Relaxed structures from a DFT study of HfCp(NMe2)3 adsorbed on bare monoclinic WO3(001)

They can include metastable forms and reference structures, such as a clean host or a free molecule. Learned potentials proposed many of the starting structures, and made any amorphous part.

A slab (C11H23HfN3O96W32, net moment 0.8 μB), relaxed in r2SCAN+rVV10 with the first 64 atoms held:
166
Lattice="10.4162 0 0 -0.0416 10.4161 0 0 0 40" pbc="T T F"
O 4.424 1.112 5
O 9.318 1.441 5.007
O 9.612 6.32 5
O 4.089 6.649 5.007
W 4.149 1.048 6.661
W 9.277 1.123 6.662
O 8.126 4.812 6.746
O 2.88 4.854 6.699
W 4.048 6.331 6.662
W 9.336 6.256 6.661
O 2.897 10.02 6.746
O 8.067 10.062 6.699
O 2.665 2.281 6.782
O 5.561 5.127 6.781
O 7.852 7.489 6.782
O 0.332 10.335 6.781
O 7.856 2.3 7.171
O 0.109 2.528 7.24
O 5.28 2.561 7.194
O 0.368 5.108 7.168
O 2.628 7.508 7.171
O 5.297 7.737 7.24
O 0.051 7.769 7.194
O 5.555 10.316 7.168
W 1.564 3.659 7.407
W 6.673 3.763 7.408
W 6.751 8.867 7.407
W 1.444 8.971 7.408
O 9.296 0.739 8.964
O 3.805 1.02 8.976
O 4.067 5.947 8.964
O 8.992 6.228 8.976
O 1.916 3.687 9.095
O 6.723 4.072 9.104
O 7.103 8.895 9.095
O 1.494 9.28 9.104
W 4.215 0.994 10.665
W 9.344 1.102 10.664
O 0.459 2.131 10.727
O 5.624 2.179 10.667
O 8.207 2.538 10.728
O 0.05 4.708 10.725
W 9.402 6.202 10.665
W 4.115 6.31 10.664
O 5.646 7.339 10.727
O 0.395 7.387 10.667
O 2.978 7.746 10.728
O 5.237 9.916 10.725
O 3.039 2.491 11.233
O 5.211 4.751 11.222
O 2.626 5.152 11.223
O 8.226 7.699 11.233
O -0.018 9.959 11.222
O 7.813 10.36 11.223
W 1.601 3.622 11.293
W 6.707 3.693 11.293
O 7.883 5.107 11.284
W 6.788 8.83 11.293
W 1.478 8.902 11.293
O 2.654 10.315 11.284
O 4.554 1.029 12.857
O 9.432 1.367 12.868
O 9.741 6.237 12.857
O 4.203 6.575 12.868
O 6.742 3.256 12.978
O 1.204 3.59 12.989
O 1.51 8.463 12.977
O 6.394 8.795 12.989
W 4.153 0.989 14.55
W 9.463 0.921 14.55
O 2.722 2.133 14.609
O 3.068 4.719 14.557
O 8.326 4.677 14.63
O 5.744 5.088 14.623
W 4.236 6.13 14.551
W 9.347 6.198 14.555
O 7.915 7.339 14.627
O 3.093 9.88 14.609
O 8.253 9.927 14.555
O 0.514 10.296 14.623
O 7.969 2.088 15.114
O 5.296 2.494 15.114
O 0.495 5.128 15.113
O 2.741 7.297 15.117
O 0.071 7.704 15.12
O 5.677 10.336 15.11
O 0.133 2.446 15.182
W 6.82 3.515 15.18
W 1.542 3.619 15.179
O 5.32 7.653 15.18
W 1.595 8.725 15.181
W 6.727 8.829 15.181
O 9.451 0.546 16.729
O 3.843 0.928 16.723
O 4.225 5.758 16.733
O 9.072 6.143 16.771
O 1.958 3.599 16.871
O 6.864 3.874 16.882
O 7.132 8.813 16.872
O 1.647 9.096 16.883
W 4.199 0.945 18.411
W 9.483 0.864 18.424
W 4.255 6.072 18.43
W 9.389 6.155 18.469
O 5.659 2.088 18.599
O 0.432 7.317 18.629
O 0.49 2.057 18.654
O 8.33 2.334 18.67
O 0.18 4.712 18.674
O 5.66 7.269 18.68
O 3.093 7.547 18.661
O 5.357 9.932 18.657
O 3.123 2.352 19.051
O 5.375 4.708 19.078
O 2.815 5.031 19.103
O 8.043 4.973 19.101
O 8.276 7.56 19.054
O 0.159 9.929 19.087
O 2.839 10.203 19.123
O 8.01 10.231 19.09
W 1.623 3.544 19.158
W 6.87 3.495 19.165
W 1.656 8.718 19.163
W 6.799 8.766 19.176
O 6.86 3.18 20.832
O 1.369 3.488 20.838
O 1.667 8.426 20.837
O 6.525 8.751 20.849
H 0.632 6.051 20.966
C 10.075 6.103 21.431
H 9.49 3.958 21.61
C 9.273 4.994 21.824
H 9.818 8.283 21.772
C 9.444 7.28 21.906
H 2.965 5.453 21.977
C 8.152 5.49 22.519
C 8.266 6.902 22.584
H 2.365 6.969 22.681
H 7.348 4.893 22.921
C 2.724 5.967 22.921
H 7.554 7.574 23.038
H 2.447 3.319 23.118
H 3.663 6.059 23.486
N 1.742 5.22 23.673
H 9.308 9.175 23.841
Hf 10.2 5.921 23.907
H 9.463 3.049 24.006
C 2.217 3.903 24.02
H 0.487 9.731 24.375
H 1.475 3.363 24.608
H 3.142 3.967 24.612
C 10.047 9.09 24.635
N 0.041 7.718 24.82
C 9.126 3.308 25.014
H 8.043 3.12 25.059
N 9.447 4.684 25.341
H 9.606 9.497 25.556
H 9.611 2.608 25.71
H 1.881 8.177 25.769
C 0.962 7.601 25.943
H 1.258 6.558 26.105
H 7.884 4.89 26.748
C 8.971 5.036 26.66
H 9.189 6.081 26.884
H 0.506 7.967 26.874
H 9.444 4.414 27.435

The free adsorbate (C11H23HfN3), relaxed in r2SCAN+rVV10:
38
C11H23HfN3
Hf -0.259 0.176 0.001
C -1.615 2.098 0.946
C -1.291 2.489 -0.37
C -1.954 1.612 -1.264
C -2.695 0.684 -0.498
C -2.478 0.977 0.868
H -1.259 2.558 1.855
H -0.637 3.302 -0.646
H -1.904 1.64 -2.342
H -3.299 -0.121 -0.888
H -2.896 0.444 1.71
C 0.832 -1.289 2.572
N 0.705 -0.082 1.787
C 1.314 1.046 2.457
H 1.888 -1.527 2.773
H 0.336 -1.198 3.552
H 0.392 -2.137 2.046
H 1.267 1.945 1.836
H 0.826 1.276 3.419
H 2.377 0.857 2.672
C 2.542 0.151 -1.012
N 1.242 0.76 -1.256
C 1.337 1.69 -2.358
H 2.495 -0.556 -0.181
H 2.899 -0.393 -1.9
H 3.302 0.909 -0.768
H 1.676 1.188 -3.276
H 0.376 2.154 -2.57
H 2.064 2.49 -2.148
C 0.026 -2.498 -1.6
N -0.615 -1.756 -0.536
C -1.678 -2.53 0.069
H -0.69 -2.775 -2.39
H 0.818 -1.905 -2.058
H 0.469 -3.433 -1.226
H -2.157 -1.976 0.882
H -1.297 -3.469 0.498
H -2.459 -2.799 -0.659
